Relaxed surfaces of NbSe2I2 (C2/m)

Miller indices refer to the conventional cell with roughly a = 7.0 Å, b = 12.2 Å, c = 7.4 Å, beta = 110.5°. A slab's termination, or an adsorbate's site, needn't be the most stable one. Unless it was free, the lattice is the bulk crystal's, which may come from another functional.

A (041) slab (20 I, 10 Nb and 20 Se atoms), relaxed in r2SCAN+rVV10 with the first 22 atoms held:
50
Lattice="7.1692 0 0 1.5015 15.2436 0 0 0 31.6696" pbc="T T F"
I 3.328 1.281 12.93
I 3.841 13.043 13.199
Se 5.571 6.361 13.41
Se 3.699 5.149 13.932
I 7.426 13.491 14.238
Nb 3.585 7.741 14.407
Nb 1.042 0.156 14.493
I 5.871 9.649 14.662
Se 0.927 2.747 14.967
Se 6.224 1.536 15.489
I 2.286 10.097 15.7
I 1.298 6.615 15.969
Se 4.53 15.176 16.18
Se 2.658 13.965 16.702
I 4.883 7.063 17.008
Nb 1.042 1.313 17.177
Nb 7.169 8.971 17.263
I 3.328 3.221 17.432
Se 7.055 11.563 17.737
Se 5.182 10.351 18.26
I 6.912 3.669 18.47
I 5.925 0.187 18.739
I 7.477 12.975 6.855
I 4.074 11.088 8.382
Nb 5.982 12.869 9.084
Se 4.579 0.229 9.366
I 5.265 6.932 9.717
Se 4.12 14.414 9.97
Se 8.114 12.772 10.587
I 1.811 4.787 10.763
Se 6.292 11.533 11.273
Nb 6.133 14.154 11.657
Nb 3.567 6.575 11.771
I 6.894 0.852 11.894
Se 3.495 9.151 12.161
Se 1.584 7.967 12.7
Se 2 8.745 18.97
Se 7.259 7.561 19.509
I 2.359 0.616 19.776
Nb 7.187 10.137 19.899
Nb 4.621 2.558 20.012
Se 4.462 5.179 20.396
I 1.774 11.925 20.906
Se 2.64 3.94 21.083
Se 6.634 2.299 21.7
I 5.489 9.78 21.952
Se 4.674 1.24 22.303
Nb 4.772 3.844 22.586
I 6.68 5.624 23.288
I 3.277 3.737 24.815

A (041) slab (28 I, 14 Nb and 28 Se atoms), relaxed in r2SCAN+rVV10 with the first 22 atoms held:
70
Lattice="7.1692 0 0 1.5015 15.2436 0 0 0 37.2098" pbc="T T F"
I 2.286 10.097 15.7
I 1.298 6.615 15.969
Se 4.53 15.176 16.18
Se 2.658 13.965 16.702
I 4.883 7.063 17.008
Nb 1.042 1.313 17.177
Nb 7.169 8.971 17.263
I 3.328 3.221 17.432
Se 7.055 11.563 17.737
Se 5.182 10.351 18.26
I 6.912 3.669 18.47
I 5.925 0.187 18.739
Se 1.987 8.748 18.95
Se 7.284 7.537 19.472
I 2.34 0.635 19.778
Nb 7.169 10.128 19.947
Nb 4.626 2.543 20.033
I 2.286 12.037 20.202
Se 4.512 5.135 20.508
Se 2.639 3.923 21.03
I 5.871 12.484 21.24
I 4.883 9.003 21.51
I 7.499 12.904 6.89
I 4.099 11.001 8.41
Nb 5.99 12.801 9.11
Se 4.567 0.163 9.37
I 5.003 6.686 9.632
Se 4.114 14.34 9.98
Se 8.115 12.724 10.622
I 1.568 4.733 11.026
Se 6.293 11.488 11.316
Nb 6.126 14.111 11.673
Nb 3.458 6.496 11.822
I 6.883 0.818 11.889
Se 3.522 9.092 12.139
Se 1.571 8.007 12.735
I 3.317 1.251 12.905
I 3.831 13.013 13.228
Se 5.565 6.349 13.351
Se 3.721 5.124 14.003
I 7.429 13.485 14.262
Nb 3.585 7.736 14.42
Nb 1.038 0.151 14.491
I 5.861 9.644 14.677
Se 0.937 2.742 14.956
Se 6.228 1.542 15.485
Se 6.609 2.314 21.724
Se 4.731 1.114 22.254
I 1.308 9.456 22.533
Nb 4.63 3.705 22.719
Nb 3.584 11.363 22.789
I 6.909 5.614 22.948
Se 3.449 13.976 23.207
Se 1.605 12.751 23.859
I 3.338 6.086 23.982
I 2.351 2.605 24.305
Se 5.598 11.093 24.475
Se 3.647 10.008 25.07
I 5.954 3.038 25.321
Nb 3.711 12.603 25.388
Nb 1.043 4.989 25.537
Se 0.876 7.612 25.894
I 5.601 14.367 26.184
Se 6.223 6.375 26.588
Se 3.055 4.76 27.23
I 2.167 12.414 27.578
Se 1.101 3.693 27.84
Nb 1.179 6.299 28.099
I 3.071 8.098 28.8
I 6.84 6.196 30.32

A (22-1) slab (20 I, 10 Nb and 20 Se atoms), relaxed in r2SCAN+rVV10:
50
Lattice="7.0173 0 0 -1.0641 14.1131 0 0 0 33.8091" pbc="T T F"
I 4.565 0.96 7.621
Se 0.759 0.802 9.139
I 3.066 3.388 10.032
Nb 5.46 1.574 10.152
Se 6.702 3.858 10.457
I 2.136 7.758 10.845
Se 5.828 13.647 10.846
Nb 1.013 1.831 11.518
I 3.496 0.095 11.641
Se 5.423 7.933 12.239
Se 5.81 2.926 12.369
I 0.737 10.555 12.982
Nb 3.112 8.756 13.23
Se 4.376 11.045 13.347
I 2.16 3.676 13.563
Se 4.556 6.764 14.021
I 0.605 0.435 14.119
Nb 5.688 9.092 14.563
I 1.151 7.426 14.868
Se 4.052 1.322 15.277
Se 3.487 10.277 15.334
I 6.329 3.923 16.043
Nb 1.791 2.279 16.167
I -0.129 10.968 16.582
Se 2.988 4.539 16.803
Se 3.108 0.153 17.006
I 5.161 7.838 17.227
Nb 4.305 2.413 17.642
I 6.784 0.77 17.766
Se 2.043 3.37 18.532
Se 1.544 8.528 18.475
I 3.881 11.379 18.941
Nb -0.656 9.713 19.246
I 5.491 4.257 19.69
Se 0.476 12.041 19.788
I 3.936 1.016 20.246
Se 0.656 7.76 20.462
Nb 1.92 10.05 20.579
I 4.295 8.251 20.827
Se 0.286 1.767 21.44
Se -0.391 10.872 21.57
I 2.6 4.597 22.168
Nb 5.083 2.862 22.291
Se 6.221 5.158 22.963
I 2.896 11.047 22.964
Se 6.411 0.835 23.353
Nb 0.636 3.119 23.657
I 3.03 1.304 23.777
Se 5.337 3.89 24.67
I 1.531 3.732 26.188

A (110) slab (12 I, 6 Nb and 12 Se atoms), relaxed in r2SCAN+rVV10:
30
Lattice="7.0173 0 0 1.2991 7.333 0 0 0 31.7034" pbc="T T F"
I 5.896 4.211 6.745
Se 2.066 3.411 8.088
Se 1.174 1.585 9.17
Nb 6.766 3.737 9.314
I 4.368 5.442 9.902
I 4.798 1.808 10.115
Se 8.008 5.723 10.473
Nb 2.313 3.442 10.682
Se 7.111 4.134 11.885
I 1.899 1.163 12.545
I 3.462 4.355 13.291
Se 5.35 1.51 13.953
Nb 3.089 2.048 15.147
Se 5.706 7.093 15.09
I 7.626 3.612 15.666
I 1.068 0.029 16.038
Nb 5.605 1.593 16.556
Se 4.288 3.881 16.613
Se 3.344 2.131 17.75
I 6.531 6.619 18.412
I 6.795 2.478 19.158
Se 2.882 6.84 19.818
Nb 6.381 0.199 21.022
Se 1.985 5.251 21.23
I 3.896 1.833 21.588
I 5.625 5.532 21.801
Nb 3.227 7.237 22.39
Se 0.502 2.056 22.533
Se 6.628 0.23 23.615
I 4.097 6.763 24.959

A (11-1) slab (12 I, 6 Nb and 12 Se atoms), relaxed in r2SCAN+rVV10:
30
Lattice="7.0173 0 0 -2.3632 8.0505 0 0 0 28.9879" pbc="T T F"
I 2.437 5.796 6.799
I 3.38 1.14 7.747
Se -0.004 1.752 7.941
Se -1.303 6.486 8.048
Nb 3.399 7.612 8.651
Nb 1.32 0.378 9.768
Se 6.12 1.738 10.068
Se 4.838 6.061 10.134
I 1.435 6.953 10.641
I 2.47 2.915 10.875
I 0.897 0.198 12.712
I -0.384 4.131 13.062
Se 4.362 1.45 13.424
Se 3.306 5.009 13.515
Nb 2.099 2.689 13.838
Nb 4.611 3.4 15.149
Se 3.404 1.08 15.472
Se 2.348 4.64 15.563
I 0.077 1.958 15.926
I -1.205 5.892 16.276
I 4.24 3.174 18.112
I 2.912 7.187 18.347
Se 1.872 0.029 18.854
Se 0.591 4.352 18.92
Nb -1.628 5.712 19.219
Nb 0.948 6.528 20.337
Se -1.368 7.654 20.939
Se -0.303 4.337 21.047
I 3.33 4.95 21.241
I 4.274 0.294 22.189

A (13-1) slab (16 I, 8 Nb and 16 Se atoms), relaxed in r2SCAN+rVV10:
40
Lattice="8.3902 0 0 5.9295 10.8111 0 0 0 32.0052" pbc="T T F"
I 9.867 9.286 7.353
I 3.672 1.723 9.938
Nb 9.817 9.842 9.979
Se 8.096 7.929 10.414
Se 11.751 8.135 10.427
I 6.59 4.497 10.772
I 10.195 5.312 11.575
Se 7.914 9.824 11.726
Se 11.691 10.022 11.757
Nb 9.896 8.176 12.322
Nb 7.932 4.14 13.153
Se 1.25 2.17 13.421
Se 6.184 2.192 13.473
I 7.809 6.868 13.994
I 11.927 7.154 14.257
I 9.762 10.055 14.651
Se 5.971 4.025 14.842
Se 9.886 3.943 14.881
I 13.945 10.232 14.858
Nb 7.915 2.323 15.436
Nb 11.85 9.028 16.57
I 5.82 1.119 17.147
Se 9.879 7.408 17.124
Se 5.403 7.326 17.163
I 1.613 1.296 17.354
I 7.837 4.197 17.749
I 3.565 4.483 18.012
Se 5.191 9.159 18.532
Se 10.125 9.181 18.584
Nb 11.833 7.212 18.852
Nb 9.869 3.175 19.684
Se 8.074 1.329 20.248
Se 3.461 1.527 20.279
I 9.57 6.039 20.43
I 4.785 6.854 21.233
Se 8.014 3.216 21.579
Se 3.279 3.422 21.591
Nb 1.558 1.509 22.026
I 7.702 9.628 22.068
I 1.508 2.065 24.653

A (151) slab (28 I, 14 Nb and 28 Se atoms), relaxed in r2SCAN+rVV10 with the first 30 atoms held:
70
Lattice="11.9717 0 0 -2.5688 12.0915 0 0 0 31.5795" pbc="T T F"
Se 5.306 3.279 12.778
Se 7.597 3.258 12.766
Nb 0.339 0.517 12.874
I 3.16 0.026 13.733
I 9.491 0.02 13.73
I 3.499 9.737 13.667
I 9.83 9.731 13.664
Nb 0.679 9.24 14.523
Se 5.393 6.499 14.631
Se 7.683 6.478 14.619
Se -0.51 6.912 14.869
Se 1.78 6.891 14.857
Nb 6.495 4.149 14.965
I 0.252 1.278 15.759
I 6.582 1.272 15.755
I 3.674 3.653 15.821
I 9.315 3.659 15.824
Nb 9.403 0.781 16.615
Se -0.423 10.131 16.723
Se 1.867 10.11 16.71
Se 7.936 10.524 16.948
Se 5.646 10.545 16.96
Nb 0.679 7.782 17.056
I 0.766 4.905 17.846
I 6.407 4.911 17.85
I 3.499 7.291 17.916
I 9.83 7.285 17.912
Nb 3.587 4.414 18.706
Se 8.301 1.673 18.814
Se 10.592 1.651 18.802
I 1.838 11.476 6.725
I 5.991 11.42 7.103
Nb 3.766 10.542 8.349
Se 2.537 8.241 8.528
Se 4.848 8.213 8.592
I 10.708 2.962 8.673
I 2.857 2.605 9.153
Nb 0.541 1.956 10.387
Se 2.46 11.355 10.442
Se 4.766 11.41 10.579
Se 8.543 11.853 10.637
Se -1.128 11.646 10.679
Nb 3.647 9.019 10.794
I 8.868 5.939 11.027
I 3.865 6.062 11.346
I 0.827 8.4 11.619
I 6.424 8.554 11.709
Se 11.209 2.886 12.447
Nb 6.497 5.615 12.463
Se 1.541 2.858 12.598
Se 2.385 2.073 18.981
Se 4.688 2.045 19.133
Nb 6.832 11.407 19.116
I 6.905 8.468 19.87
I 0.531 8.622 19.96
I 9.464 10.961 20.233
I 4.461 11.083 20.552
Nb 9.682 8.003 20.785
Se 4.786 5.17 20.943
Se 2.485 5.376 20.901
Se 8.563 5.613 21
Se -1.103 5.668 21.138
Nb 3.385 2.975 21.193
I 1.069 2.326 22.426
I 5.19 1.969 22.906
Se 8.481 8.809 22.988
Se -1.179 8.781 23.051
Nb 9.563 6.48 23.231
I 7.338 5.602 24.476
I -0.481 5.546 24.855

A (151) slab (40 I, 20 Nb and 40 Se atoms), relaxed in r2SCAN+rVV10 with the first 26 atoms held:
100
Lattice="11.9717 0 0 -2.5688 12.0915 0 0 0 37.8534" pbc="T T F"
Nb 9.403 0.781 16.615
Se -0.423 10.131 16.723
Se 1.867 10.11 16.71
Se 7.936 10.524 16.948
Se 5.646 10.545 16.96
Nb 0.679 7.782 17.056
I 0.766 4.905 17.846
I 6.407 4.911 17.85
I 3.499 7.291 17.916
I 9.83 7.285 17.912
Nb 3.587 4.414 18.706
Se 8.301 1.673 18.814
Se 10.592 1.651 18.802
Se 4.688 2.065 19.04
Se 2.398 2.086 19.052
Nb 6.834 11.415 19.148
I 0.591 8.543 19.941
I 6.922 8.538 19.938
I -2.317 10.924 20.007
I 4.014 10.918 20.004
Nb 9.742 8.047 20.797
Se 2.485 5.305 20.905
Se 4.775 5.284 20.893
Se -1.128 5.697 21.131
Se 8.554 5.719 21.143
Nb 3.587 2.956 21.239
I 1.901 11.553 6.738
I 6.045 11.503 7.175
Nb 3.805 10.613 8.387
Se 2.58 8.309 8.535
Se 4.89 8.285 8.631
I 10.74 3.031 8.703
I 2.886 2.655 9.186
Nb 0.565 2.004 10.411
Se 2.464 11.406 10.466
Se 4.767 11.475 10.636
Se 8.558 11.904 10.646
Se -1.113 11.689 10.683
Nb 3.659 9.076 10.821
I 8.836 5.989 11.035
I 3.854 6.136 11.378
I 0.836 8.437 11.61
I 6.424 8.613 11.768
Se 11.232 2.92 12.476
Nb 6.468 5.679 12.495
Se 1.564 2.888 12.63
Se 7.554 3.318 12.713
Se 5.258 3.351 12.795
Nb 0.359 0.546 12.889
I 9.846 9.732 13.63
I 3.168 0.032 13.746
I 9.516 0.052 13.738
I 3.492 9.742 13.705
Nb 0.681 9.239 14.518
Se 7.727 6.484 14.621
Se 5.431 6.545 14.727
Se -0.51 6.913 14.858
Se 1.782 6.891 14.853
Nb 6.503 4.167 14.972
I 6.588 1.282 15.734
I 0.251 1.294 15.765
I 3.683 3.669 15.831
I 9.315 3.653 15.811
I 3.675 0.084 22.043
I 9.307 0.068 22.023
I 0.767 2.443 22.088
I 6.402 2.455 22.119
Nb 3.918 11.661 22.881
Se -1.041 8.915 22.996
Se 8.639 8.937 23.001
Se 4.99 9.284 23.127
Se 2.694 9.345 23.233
Nb 9.74 6.59 23.335
I 3.474 3.685 24.115
I 9.821 3.706 24.108
I 6.929 6.087 24.149
I 0.575 6.097 24.224
Nb 0.659 3.192 24.964
Se 5.436 0.419 25.14
Se 7.731 0.387 25.058
Se 11.425 0.849 25.224
Se 1.757 0.817 25.377
Nb 3.953 10.15 25.358
I 3.997 7.216 26.086
I 9.585 7.392 26.243
I 6.567 9.693 26.475
I 1.584 9.84 26.819
Nb 6.762 6.753 27.032
Se 1.863 3.925 27.208
Se -0.437 4.14 27.171
Se 5.654 4.354 27.217
Nb 0.453 1.734 27.442
Se 7.957 4.423 27.388
I 10.104 1.083 28.667
I 2.25 0.706 29.15
Se 5.531 7.544 29.222
Se 7.841 7.52 29.319
Nb 6.616 5.216 29.467
I 4.376 4.326 30.678
I 8.52 4.276 31.116

A (15-1) slab (24 I, 12 Nb and 24 Se atoms), relaxed in r2SCAN+rVV10 with the first 30 atoms held:
60
Lattice="8.3902 0 0 1.4923 16.1235 0 0 0 32.6238" pbc="T T F"
Se 6.014 7.611 13.372
Se 1.339 7.67 13.395
Nb 3.469 12.672 13.838
I 3.836 2.729 14.045
I 3.351 15.656 13.974
I 7.539 15.976 14.103
I 8.023 3.048 14.174
Nb 7.906 6.032 14.31
Se 1.645 11.034 14.753
Se 5.36 11.093 14.777
Se 1.577 13.157 15.609
Se 5.292 13.216 15.633
Nb 5.929 2.095 16.076
I 5.812 5.079 16.212
I 1.61 5.399 16.341
I 7.789 8.275 16.283
I 3.586 8.595 16.412
Nb 3.469 11.579 16.548
Se 4.106 0.457 16.991
Se 7.821 0.516 17.014
Se 4.038 2.581 17.847
Se 7.753 2.639 17.871
Nb 1.492 7.642 18.313
I 1.375 10.625 18.45
I 3.351 13.822 18.52
I 5.563 10.945 18.579
I 7.539 14.141 18.649
Nb 5.929 1.002 18.786
Se 8.059 6.004 19.228
Se 3.384 6.063 19.252
I 3.908 0.917 6.968
I 3.773 4.451 9.167
I 7.938 5.835 9.279
Nb 3.89 1.775 9.511
Se 5.753 0.057 10.2
Se 3.672 16.046 10.232
I 7.706 9.694 10.879
Se 1.956 2.008 11.197
Se 5.814 2.147 11.18
Nb 7.886 7.117 11.643
I 3.102 11.064 11.617
I 5.633 13.664 11.962
Nb 3.955 0.499 12.09
Se 1.39 5.542 12.5
Se 6.068 5.477 12.496
Se 8.009 8.131 20.123
Se 3.33 8.197 20.128
Nb 5.443 13.175 20.534
I 3.765 0.009 20.662
I 6.296 2.609 21.007
Nb 1.512 6.557 20.981
Se 3.584 11.527 21.443
Se 7.443 11.665 21.426
I 1.692 3.98 21.745
Se 3.645 13.616 22.424
Se 7.218 13.751 22.392
Nb 5.508 11.899 23.113
I 1.46 7.839 23.344
I 5.626 9.223 23.457
I 5.49 12.757 25.656

A (15-1) slab (36 I, 18 Nb and 36 Se atoms), relaxed in r2SCAN+rVV10 with the first 24 atoms held:
90
Lattice="8.3902 0 0 1.4923 16.1235 0 0 0 39.3372" pbc="T T F"
Se 4.106 0.457 16.991
Se 7.821 0.516 17.014
Se 4.038 2.581 17.847
Se 7.753 2.639 17.871
Nb 1.492 7.642 18.313
I 1.375 10.625 18.45
I 3.351 13.822 18.52
I 5.563 10.945 18.579
I 7.539 14.141 18.649
Nb 5.929 1.002 18.786
Se 8.059 6.004 19.228
Se 3.384 6.063 19.252
Se 7.991 8.127 20.085
Se 3.316 8.186 20.109
Nb 5.445 13.188 20.551
I 3.836 0.048 20.688
I 8.023 0.368 20.817
I 5.812 3.245 20.758
I 1.61 3.564 20.887
Nb 1.492 6.548 21.024
Se 3.622 11.551 21.466
Se 7.337 11.609 21.49
Se 3.554 13.674 22.323
Se 7.269 13.732 22.347
I 4.077 0.977 6.948
I 3.758 4.471 9.195
I 7.833 6.029 9.265
Nb 3.957 1.795 9.501
Se 3.777 16.011 10.149
Se 5.839 0.109 10.223
I 7.552 9.811 11.035
Se 1.971 1.953 11.139
Se 5.829 2.192 11.218
I 3.02 11.303 11.551
Nb 7.776 7.204 11.683
I 5.767 13.669 12.004
Nb 3.986 0.494 12.07
Se 6.02 5.485 12.518
Se 1.309 5.615 12.474
Se 5.902 7.598 13.438
Se 1.273 7.743 13.373
I 3.279 15.579 13.799
Nb 3.535 12.729 13.873
I 3.787 2.708 14.056
I 7.545 16.009 14.12
I 8.024 3.078 14.192
Nb 7.861 6.058 14.327
Se 5.325 11.04 14.708
Se 1.668 11.09 14.707
Se 1.624 13.193 15.622
Se 5.392 13.134 15.665
Nb 5.928 2.103 16.08
I 5.793 5.077 16.226
I 1.604 5.429 16.315
I 7.766 8.293 16.3
I 3.566 8.601 16.416
Nb 3.484 11.572 16.543
Nb 7.89 2.618 22.794
I 7.808 5.588 22.921
I 3.608 5.897 23.038
I 1.381 8.761 23.022
I 5.582 9.112 23.112
Nb 5.447 12.087 23.257
Se 1.361 0.996 23.716
Se 5.982 1.056 23.673
Se 1.316 3.1 24.63
Se 6.05 3.15 24.629
Nb 3.514 8.132 25.01
I 3.351 11.112 25.146
I 5.322 14.304 25.217
I 7.588 11.482 25.281
Nb 7.84 1.461 25.465
I 9.588 14.734 25.538
Se 5.473 6.592 25.899
Se 1.712 6.447 25.965
Se 5.354 8.705 26.819
Se 1.676 8.575 26.863
I 5.608 0.521 27.334
Nb 7.388 13.695 27.267
Nb 3.598 6.986 27.654
I 8.355 2.887 27.786
Se 5.545 11.997 28.119
Se 9.403 12.237 28.199
I 3.823 4.379 28.302
Se 5.536 14.081 29.114
Se 9.09 14.303 29.189
Nb 7.418 12.395 29.836
I 3.542 8.161 30.072
I 7.616 9.718 30.142
I 7.298 13.212 32.389

A (150) slab (24 I, 12 Nb and 24 Se atoms), relaxed in r2SCAN+rVV10 with the first 28 atoms held:
60
Lattice="7.4472 0 0 1.3268 17.8934 0 0 0 31.8226" pbc="T T F"
I 5.217 17.282 13.002
I 2.666 2.942 13.074
Se 2.693 10.658 13.234
Nb 7.55 15.456 13.4
Nb 2.551 8.127 13.879
Se 7.408 12.925 14.045
I 6.108 2.748 14.205
I 4.884 6.301 14.277
Se 5.529 14.158 14.487
Se 2.124 15.77 15.064
I 1.442 5.732 15.274
I 7.665 9.285 15.345
Se 7.692 17.002 15.505
Nb 3.775 3.907 15.671
Nb 7.55 14.471 16.151
Se 3.633 1.375 16.317
I 3.66 9.092 16.477
I 2.436 12.645 16.549
Se 1.754 2.608 16.759
Se 5.796 4.22 17.336
I 6.441 12.076 17.546
I 5.217 15.629 17.617
Se 3.917 5.453 17.777
Nb 1.327 10.25 17.943
Nb 3.775 2.921 18.423
Se 1.185 7.719 18.589
I 1.212 15.436 18.749
I 6.108 1.096 18.82
I 6.338 2.535 6.739
I 2.902 4.514 8.067
Nb 4.832 2.84 8.942
I 4.571 8.35 9.362
Se 4.92 0.282 9.473
I 1.127 10.686 9.717
Se 2.957 1.391 9.969
Se 6.981 3.081 10.425
Se 5.148 4.364 10.997
Nb 2.688 9.052 11.164
I 1.795 14.35 11.496
Nb 4.992 1.801 11.621
Se 2.387 6.557 11.762
I 7.314 0.004 12.027
Se 8.001 7.906 12.158
Se 4.614 9.439 12.852
Se 6.711 8.938 18.97
Se 3.324 10.472 19.665
I 2.684 0.48 19.796
Se 1.49 11.82 20.061
Nb 6.333 16.577 20.201
I 2.082 4.027 20.327
Nb 1.19 9.325 20.659
Se 6.177 14.013 20.826
Se 4.344 15.296 21.398
Se 8.367 16.987 21.853
I 2.751 7.691 22.105
Se 5.078 0.203 22.35
I 6.753 10.028 22.461
Nb 6.493 15.537 22.881
I 8.423 13.864 23.756
I 4.986 15.843 25.083

A (150) slab (36 I, 18 Nb and 36 Se atoms), relaxed in r2SCAN+rVV10 with the first 26 atoms held:
90
Lattice="7.4472 0 0 1.3268 17.8934 0 0 0 38.638" pbc="T T F"
I 3.66 9.092 16.477
I 2.436 12.645 16.549
Se 1.754 2.608 16.759
Se 5.796 4.22 17.336
I 6.441 12.076 17.546
I 5.217 15.629 17.617
Se 3.917 5.453 17.777
Nb 1.327 10.25 17.943
Nb 3.775 2.921 18.423
Se 1.185 7.719 18.589
I 1.212 15.436 18.749
I 6.108 1.096 18.82
Se 6.753 8.952 19.03
Se 3.348 10.564 19.608
I 2.666 0.526 19.818
I 1.442 4.08 19.889
Se 1.468 11.796 20.049
Nb 6.326 16.594 20.215
Nb 1.327 9.265 20.695
Se 6.184 14.063 20.861
I 4.884 3.886 21.021
I 3.66 7.439 21.092
Se 4.305 15.296 21.302
Se 8.347 16.908 21.879
I 7.665 6.87 22.089
I 6.441 10.423 22.161
I 6.386 2.727 6.735
I 2.902 4.565 8.133
Nb 4.879 2.915 8.95
Se 5.033 0.349 9.402
I 4.707 8.272 9.432
I 1.254 10.618 9.61
Se 3.036 1.388 9.918
Se 7.024 3.128 10.448
Se 5.178 4.383 11.041
Nb 2.758 9.012 11.148
I 1.741 14.383 11.49
Nb 5.039 1.803 11.601
Se 2.416 6.537 11.786
I 7.37 0.045 12.074
Se 0.593 7.91 12.141
I 5.273 17.152 12.779
Se 4.625 9.468 12.883
I 2.686 2.902 13.066
Se 2.676 10.677 13.155
Nb 7.542 15.511 13.447
Nb 2.572 8.134 13.886
Se 7.383 12.966 14.009
I 6.106 2.741 14.225
I 4.9 6.306 14.288
Se 5.513 14.203 14.508
Se 2.139 15.744 15.035
I 1.447 5.731 15.255
I 7.676 9.281 15.344
Se 7.745 17.015 15.571
Nb 3.776 3.908 15.67
Nb 7.556 14.471 16.157
Se 3.634 1.377 16.31
Se 5.14 0.246 22.328
Nb 2.545 5.045 22.481
Nb 6.325 15.608 22.968
Se 2.355 2.501 23.067
I 2.424 10.234 23.294
I 1.207 13.785 23.383
Se 0.514 3.771 23.603
Se 4.588 5.313 24.13
I 5.201 13.209 24.35
I 3.995 16.774 24.413
Se 2.718 6.55 24.629
Nb 7.529 11.381 24.752
Nb 2.559 4.005 25.191
Se 7.425 8.839 25.483
I 7.415 16.613 25.572
Se 5.476 10.047 25.755
I 4.828 2.364 25.859
Se 2.061 11.606 26.497
I 1.404 1.577 26.564
Se 7.684 12.978 26.852
Nb 5.062 17.713 27.037
I 0.913 5.133 27.148
Nb 7.343 10.504 27.49
Se 4.923 15.132 27.597
Se 3.077 16.387 28.19
Se 5.738 0.234 28.72
I 1.399 8.898 29.028
Se 3.741 1.274 29.236
I 5.394 11.244 29.206
Nb 5.222 16.6 29.688
I 7.198 14.95 30.505
I 3.715 16.788 31.903

A (131) slab (20 I, 10 Nb and 20 Se atoms), relaxed in r2SCAN+rVV10:
50
Lattice="9.299 0 0 5.1182 11.218 0 0 0 29.9301" pbc="T T F"
I 3.743 6.132 6.84
I 5.19 2.253 7.075
Se 10.058 4.122 7.867
Se 1.581 1.962 7.953
Nb 3.328 3.853 8.202
I 5.551 8.524 9.766
I 7.992 1.979 10.163
Nb 10.711 3.217 10.262
Se 3.204 5.155 10.442
Se 4.034 3.003 10.559
Se 11.581 8.652 10.741
Se 10.783 10.803 10.819
I 8.984 5.578 10.889
I 1.769 0.402 11.102
Nb 13.387 10.497 11.112
I 8.675 8.605 13.126
Nb 11.451 9.738 13.132
I 10.659 3.366 13.227
Se 4.768 9.396 13.365
Se 8.181 0.341 13.495
Se 7.211 3.861 13.678
Se 6.401 6.005 13.669
I 4.733 0.947 13.833
I 11.763 6.863 13.827
Nb 9.011 5.741 13.907
Nb 7.112 5.027 16.023
I 4.36 3.905 16.104
I 11.39 9.82 16.097
Se 9.722 4.762 16.261
Se 8.912 6.906 16.253
Se 7.942 10.426 16.435
Se 2.056 1.372 16.565
I 5.464 7.401 16.703
Nb 4.672 1.03 16.798
I 7.448 2.162 16.804
Nb 2.736 0.27 18.818
I 5.055 10.366 18.828
I 7.139 5.19 19.041
Se 10.458 11.182 19.111
Se 4.542 2.116 19.189
Se 12.089 7.765 19.371
Se 3.62 5.612 19.488
Nb 5.412 7.55 19.668
I 8.131 8.788 19.767
I 1.273 2.243 20.164
Nb 3.496 6.915 21.728
Se 5.243 8.805 21.977
Se 6.065 6.645 22.063
I 10.933 8.514 22.855
I 3.081 4.635 23.09
